Relaxed point defects in Sc2AlGaS6 (R3m)

Each is one defect in a periodic cell, named by the atoms that it adds and removes. Nearby atoms may have rearranged, and its site needn't be the most stable one. Unless it was free, the lattice is the bulk crystal's, which may come from another functional.

Hf in place of one Sc atom (Al7Ga7HfS42Sc13, charge -1), loosely relaxed in r2SCAN+rVV10:
70
Lattice="-7.3953 -6.4045 0 1.8488 -9.6068 0 -3.6977 -2.1348 17.8365" pbc="T T T"
S -5.545 -16.004 0.043
S -3.696 -12.802 0.042
S -5.546 -9.6 0.042
S -1.847 -9.599 0.041
S -3.696 -6.398 0.043
S 0.001 -6.397 0.042
S -1.847 -3.195 0.038
Sc -5.543 -13.868 1.324
Sc -3.693 -10.665 1.324
Sc 0.003 -10.666 1.323
Sc -5.543 -7.463 1.324
Sc -1.844 -7.463 1.325
Sc -3.692 -4.26 1.323
Sc 0.003 -4.261 1.324
S -5.547 -11.739 2.895
S -1.849 -11.74 2.894
S -7.396 -8.538 2.893
S -3.697 -8.538 2.896
S 0 -8.538 2.897
S -5.547 -5.334 2.894
S -1.85 -5.335 2.896
Al -5.53 -11.73 5.084
Al -1.833 -11.729 5.083
Al -7.381 -8.527 5.08
Al -3.68 -8.526 5.084
Al 0.017 -8.525 5.085
Al -5.531 -5.322 5.082
Al -1.833 -5.325 5.085
S -7.383 -12.794 5.971
S -3.686 -12.795 5.969
S -5.536 -9.594 5.965
S -1.835 -9.594 5.968
S -7.383 -6.392 5.966
S -3.689 -6.392 5.969
S -1.837 -3.189 5.966
S -5.61 -13.878 8.939
S -3.745 -10.69 8.94
S -7.465 -10.638 8.946
S -1.902 -7.494 8.936
S -3.756 -4.29 8.939
S -1.862 -1.117 8.945
S -5.635 -7.508 8.958
Sc -1.898 -11.754 10.244
Hf -7.414 -8.536 10.243
Sc -1.903 -5.362 10.246
Sc -7.418 -14.937 10.255
Sc -5.575 -11.735 10.257
Sc -3.706 -8.558 10.257
Sc -5.589 -5.311 10.251
S -7.448 -12.813 11.778
S -3.747 -12.826 11.787
S -9.275 -9.618 11.778
S -5.616 -9.614 11.784
S -1.89 -9.634 11.783
S -7.453 -6.437 11.781
S -3.758 -6.423 11.78
Ga -7.384 -12.785 14.001
Ga -3.682 -12.795 14.01
Ga -9.226 -9.582 14.013
Ga -5.527 -9.58 14.029
Ga -1.83 -9.587 14.007
Ga -7.376 -6.385 14.023
Ga -3.679 -6.389 14.003
S -9.24 -13.86 14.934
S -5.55 -13.855 14.929
S -7.401 -10.658 14.934
S -3.687 -10.669 14.93
S -9.244 -7.457 14.94
S -5.542 -7.449 14.947
S -3.693 -4.256 14.925

Hf in place of one Sc atom (Al7Ga7HfS42Sc13, charge +1), relaxed in r2SCAN+rVV10:
70
Lattice="-7.3953 -6.4045 0 1.8488 -9.6068 0 -3.6977 -2.1348 17.8365" pbc="T T T"
Sc -5.548 -13.874 1.258
Sc -3.698 -10.672 1.259
Sc -0.002 -10.671 1.257
Sc -5.548 -7.469 1.258
Sc -1.85 -7.47 1.259
Sc -3.698 -4.267 1.258
Sc -0.001 -4.268 1.257
S -5.547 -11.743 2.827
S -1.849 -11.744 2.828
S -7.396 -8.542 2.824
S -3.698 -8.542 2.83
S 0 -8.541 2.829
S -5.547 -5.339 2.827
S -1.849 -5.339 2.829
Al -5.543 -11.745 5.012
Al -1.849 -11.744 5.013
Al -7.394 -8.541 5.009
Al -3.694 -8.542 5.015
Al 0.001 -8.54 5.014
Al -5.545 -5.338 5.013
Al -1.848 -5.34 5.014
S -7.392 -12.805 5.915
S -3.695 -12.808 5.915
S -5.545 -9.606 5.912
S -1.844 -9.607 5.916
S -7.393 -6.403 5.912
S -3.697 -6.404 5.915
S -1.845 -3.2 5.912
S -5.552 -13.866 8.994
S -3.69 -10.671 8.994
S -7.396 -10.625 9
S -9.2 -7.489 9.001
S -5.582 -7.495 9.001
S -1.848 -7.468 8.99
S -3.699 -4.273 8.994
Hf -7.395 -8.539 10.249
Sc -7.4 -14.914 10.288
Sc -1.868 -11.752 10.282
Sc -5.53 -11.748 10.282
Sc -3.672 -8.552 10.287
Sc -1.875 -5.351 10.288
Sc -5.552 -5.313 10.28
S -7.391 -12.804 11.828
S -3.699 -12.811 11.834
S -9.22 -9.599 11.825
S -5.57 -9.594 11.824
S -1.846 -9.618 11.83
S -7.4 -6.435 11.823
S -3.708 -6.409 11.828
Ga -7.393 -12.815 14.054
Ga -3.697 -12.811 14.062
Ga -9.235 -9.604 14.064
Ga -5.552 -9.602 14.064
Ga -1.85 -9.605 14.056
Ga -7.398 -6.419 14.062
Ga -3.688 -6.405 14.054
S -9.238 -13.872 14.987
S -5.541 -13.885 14.977
S -7.392 -10.674 14.987
S -3.7 -10.666 14.978
S -9.247 -7.468 14.99
S -5.539 -7.463 14.986
S -3.689 -4.263 14.979
S -7.394 -14.94 17.813
S -9.242 -11.738 17.812
S -5.546 -11.738 17.809
S -1.848 -11.738 17.811
S -7.393 -8.536 17.811
S -3.698 -8.537 17.811
S -5.545 -5.333 17.81

Hf in place of one Sc atom (Al7Ga7HfS42Sc13, charge +1), loosely relaxed in HSE06:
70
Lattice="-7.3953 -6.4045 0 1.8488 -9.6068 0 -3.6977 -2.1348 17.8365" pbc="T T T"
S -1.849 -9.603 -0.001
S -3.698 -6.401 -0.001
S 0.002 -6.401 -0.002
Sc -5.548 -13.874 1.27
Sc -3.7 -10.673 1.269
Sc -0.001 -10.671 1.267
Sc -5.549 -7.47 1.269
Sc -1.851 -7.468 1.269
Sc -3.701 -4.266 1.269
Sc -0.002 -4.267 1.268
S -5.547 -11.744 2.827
S -1.848 -11.743 2.826
S -7.396 -8.541 2.824
S -3.698 -8.542 2.826
S 0 -8.541 2.827
S -5.547 -5.34 2.827
S -1.85 -5.339 2.826
Al -5.546 -11.745 5.004
Al -1.848 -11.743 5.004
Al -7.394 -8.542 5
Al -3.696 -8.541 5.005
Al 0.002 -8.542 5.005
Al -5.544 -5.337 5.005
Al -1.847 -5.34 5.005
S -7.393 -12.808 5.898
S -3.695 -12.806 5.897
S -5.544 -9.605 5.896
S -1.846 -9.605 5.898
S -7.391 -6.404 5.895
S -3.695 -6.403 5.898
S -1.846 -3.2 5.896
S -5.551 -13.866 9.011
S -3.687 -10.67 9.01
S -7.397 -10.639 9.008
S -9.214 -7.482 9.005
S -5.571 -7.484 9.007
S -1.848 -7.47 9.009
S -3.703 -4.274 9.012
Hf -7.396 -8.535 10.243
Sc -7.396 -14.914 10.294
Sc -1.869 -11.755 10.288
Sc -5.525 -11.747 10.288
Sc -3.675 -8.554 10.294
Sc -1.879 -5.351 10.294
Sc -5.555 -5.312 10.289
S -7.39 -12.801 11.822
S -3.697 -12.812 11.833
S -9.22 -9.6 11.825
S -5.569 -9.597 11.825
S -1.842 -9.62 11.823
S -7.399 -6.432 11.828
S -3.712 -6.41 11.824
Ga -7.399 -12.811 14.044
Ga -1.845 -9.61 14.045
Ga -3.698 -6.41 14.044
Ga -3.695 -12.813 14.055
Ga -9.234 -9.607 14.059
Ga -5.549 -9.609 14.059
Ga -7.388 -6.407 14.061
S -9.243 -13.875 14.965
S -5.546 -13.87 14.965
S -7.39 -10.673 14.975
S -3.695 -10.669 14.964
S -9.235 -7.467 14.971
S -5.542 -7.473 14.975
S -3.687 -4.267 14.961
S -9.243 -18.141 17.833
S -7.395 -14.941 17.834
S -9.243 -11.739 17.834
S -5.546 -5.333 17.834

Hf in place of one Sc atom (Al7Ga7HfS42Sc13, atomic moments summing to 0.5 μB), relaxed in HSE06:
70
Lattice="-7.3953 -6.4045 0 1.8488 -9.6068 0 -3.6977 -2.1348 17.8365" pbc="T T T"
S -3.697 -12.805 0.026
S -5.544 -9.602 0.023
S -1.848 -9.601 0.024
S -7.393 -6.4 0.023
S -3.695 -6.4 0.024
S 0.001 -6.4 0.027
S -1.847 -3.198 0.026
Sc -5.547 -13.873 1.289
Sc -3.697 -10.67 1.288
Sc 0 -10.669 1.288
Sc -5.546 -7.468 1.288
Sc -1.848 -7.468 1.29
Sc -3.697 -4.266 1.289
Sc 0.001 -4.266 1.289
S -5.546 -11.743 2.848
S -1.849 -11.743 2.848
S -7.396 -8.541 2.846
S -3.698 -8.542 2.849
S -5.547 -5.339 2.848
S -1.849 -5.339 2.849
S 0 -8.541 2.85
Al -5.54 -11.74 5.029
Al -1.843 -11.739 5.029
Al -7.389 -8.537 5.026
Al -3.691 -8.537 5.03
Al 0.007 -8.536 5.031
Al -5.539 -5.332 5.029
Al -1.842 -5.334 5.031
S -7.39 -12.802 5.918
S -3.693 -12.803 5.917
S -5.542 -9.602 5.915
S -1.842 -9.602 5.917
S -7.389 -6.4 5.914
S -3.693 -6.4 5.916
S -1.842 -3.196 5.915
S -5.572 -13.87 8.981
S -3.707 -10.684 8.98
S -7.429 -10.634 8.979
S -9.221 -7.514 8.98
S -5.595 -7.499 8.99
S -1.865 -7.487 8.979
S -3.721 -4.283 8.983
Sc -7.392 -14.932 10.278
Sc -1.87 -11.753 10.27
Sc -5.545 -11.734 10.277
Sc -3.68 -8.558 10.28
Hf -7.384 -8.536 10.259
Sc -1.877 -5.357 10.272
Sc -5.563 -5.312 10.276
S -7.411 -12.809 11.797
S -3.713 -12.819 11.805
S -9.238 -9.61 11.799
S -5.577 -9.61 11.804
S -1.855 -9.628 11.802
S -7.418 -6.434 11.802
S -3.724 -6.421 11.799
Ga -7.375 -12.8 14.017
Ga -3.677 -12.808 14.025
Ga -9.223 -9.594 14.03
Ga -5.529 -9.597 14.04
Ga -1.829 -9.6 14.021
Ga -7.374 -6.401 14.037
Ga -3.678 -6.407 14.019
S -9.226 -13.869 14.94
S -5.535 -13.868 14.939
S -7.389 -10.667 14.946
S -3.68 -10.674 14.937
S -3.682 -4.268 14.934
S -9.234 -7.463 14.95
S -5.535 -7.463 14.955

Hf in place of one Sc atom (Al7Ga7HfS42Sc13, charge -1), loosely relaxed in HSE06:
70
Lattice="-7.3953 -6.4045 0 1.8488 -9.6068 0 -3.6977 -2.1348 17.8365" pbc="T T T"
S -5.544 -16.001 0.064
S -3.696 -12.801 0.063
S -5.545 -9.599 0.064
S -1.848 -9.599 0.064
S -3.696 -6.396 0.064
S 0.002 -6.396 0.065
S -1.846 -3.193 0.067
Sc -5.543 -13.866 1.334
Sc -3.695 -10.666 1.334
Sc 0.003 -10.663 1.334
Sc -5.544 -7.462 1.333
Sc -1.846 -7.463 1.334
Sc -3.695 -4.261 1.334
Sc 0.004 -4.26 1.336
S -5.546 -11.739 2.894
S -1.849 -11.739 2.892
S -7.395 -8.537 2.891
S -3.698 -8.538 2.893
S 0.001 -8.535 2.894
S -5.547 -5.335 2.893
S -1.85 -5.335 2.893
Al -5.531 -11.73 5.077
Al -1.833 -11.726 5.076
Al -7.382 -8.529 5.074
Al -3.68 -8.527 5.076
Al 0.018 -8.529 5.078
Al -5.531 -5.322 5.076
Al -1.831 -5.323 5.078
S -7.384 -12.796 5.955
S -3.685 -12.794 5.953
S -5.535 -9.593 5.952
S -1.835 -9.592 5.957
S -7.381 -6.395 5.953
S -3.687 -6.391 5.952
S -1.839 -3.188 5.956
S -5.607 -13.878 8.941
S -3.744 -10.692 8.943
S -7.473 -10.65 8.938
S -5.622 -7.494 8.95
S -1.903 -7.495 8.945
S -1.871 -1.118 8.937
S -3.764 -4.292 8.951
Sc -1.899 -11.754 10.246
Hf -7.406 -8.535 10.241
Sc -1.906 -5.361 10.25
Sc -7.415 -14.941 10.252
Sc -5.579 -11.733 10.253
Sc -3.711 -8.561 10.256
Sc -5.598 -5.311 10.259
S -7.448 -12.815 11.771
S -3.749 -12.823 11.784
S -9.277 -9.615 11.778
S -5.606 -9.624 11.783
S -1.888 -9.632 11.777
S -7.457 -6.432 11.785
S -3.76 -6.428 11.776
Ga -7.391 -12.776 13.995
Ga -3.678 -12.8 14.007
Ga -9.222 -9.584 14.012
Ga -5.523 -9.585 14.027
Ga -1.829 -9.596 14.001
Ga -7.367 -6.376 14.025
Ga -3.683 -6.391 13.999
S -9.244 -13.868 14.918
S -5.558 -13.841 14.921
S -7.397 -10.654 14.938
S -3.685 -10.677 14.926
S -9.236 -7.456 14.928
S -5.541 -7.454 14.943
S -3.689 -4.257 14.92
